Relaxed point defects in FeCo4Ga (C2/m)

Each is one defect in a periodic cell, named by the atoms that it adds and removes. Nearby atoms may have rearranged, and its site needn't be the most stable one. Unless it was free, the lattice is the bulk crystal's, which may come from another functional.

One interstitial Co atom (Co49Fe12Ga12, net moment 119.5 μB), relaxed in r2SCAN with the lattice free:
73
Lattice="-7.2647 0 -5.3092 1.7663 -8.7287 -5.3733 0.0001 -17.4575 0.0001" pbc="T T T"
Co -4.413 -21.912 -9
Co -4.515 -18.914 -8.954
Co -4.413 -15.918 -9
Co -4.522 -24.763 -8.931
Co -4.522 -13.066 -8.931
Co -4.523 -10.186 -8.931
Ga -6.119 -20.625 -8.137
Ga -6.119 -17.205 -8.137
Ga -1.98 -10.186 -8.088
Ga -6.328 -14.547 -7.997
Ga -6.351 -11.648 -7.989
Ga -6.353 -8.724 -7.99
Ga -6.328 -5.824 -7.997
Co -3.66 -20.385 -7.134
Co -3.66 -17.444 -7.134
Co -3.688 -14.55 -7.116
Co -3.7 -11.67 -7.091
Co -3.699 -8.702 -7.091
Co -3.688 -5.822 -7.116
Co -0.107 -10.185 -6.676
Co -0.92 -23.294 -6.221
Co -0.9 -20.381 -6.238
Co -5.387 -18.914 -6.213
Co -0.9 -17.449 -6.238
Co -5.42 -16.002 -6.161
Co -0.92 -14.534 -6.221
Co -5.419 -13.116 -6.181
Co -5.411 -10.185 -6.178
Co -5.419 -7.257 -6.181
Co -5.419 -4.369 -6.162
Co -1.073 -11.976 -6.101
Co -1.072 -8.395 -6.101
Fe -2.709 -21.797 -5.365
Fe -2.705 -18.914 -5.38
Fe -2.709 -16.032 -5.365
Fe -7.219 -11.664 -5.364
Fe -2.675 -10.186 -5.364
Fe -7.219 -8.708 -5.364
Fe -7.242 -14.582 -5.339
Fe -2.83 -13.18 -5.284
Fe -2.83 -7.192 -5.284
Fe -7.241 -5.79 -5.34
Co -0.031 -21.849 -4.571
Co 0.026 -18.915 -4.601
Co -0.03 -15.979 -4.571
Co -4.542 -17.467 -4.524
Co -4.541 -14.622 -4.498
Co -0.006 -13.144 -4.46
Co -4.532 -11.631 -4.503
Co -4.532 -8.74 -4.503
Co -0.007 -7.227 -4.46
Co -4.541 -5.75 -4.498
Co -4.543 -2.904 -4.524
Co -0.104 -10.188 -4.407
Co -1.757 -20.338 -3.593
Co -1.756 -17.491 -3.593
Co -1.759 -14.585 -3.58
Co -1.794 -11.673 -3.564
Co -1.793 -8.7 -3.564
Co -1.759 -5.786 -3.579
Ga -3.624 -16.006 -2.707
Ga -3.615 -13.123 -2.669
Ga -3.61 -10.186 -2.674
Ga -3.614 -7.249 -2.669
Ga -3.625 -4.365 -2.707
Co -0.104 -18.915 -2.252
Co -0.904 -16.05 -1.787
Co -0.938 -13.127 -1.78
Co -0.933 -10.186 -1.784
Co -0.938 -7.245 -1.78
Co -0.904 -4.32 -1.787
Fe -0.008 -2.88 -0.028
Fe -0.008 -0.035 -0.028
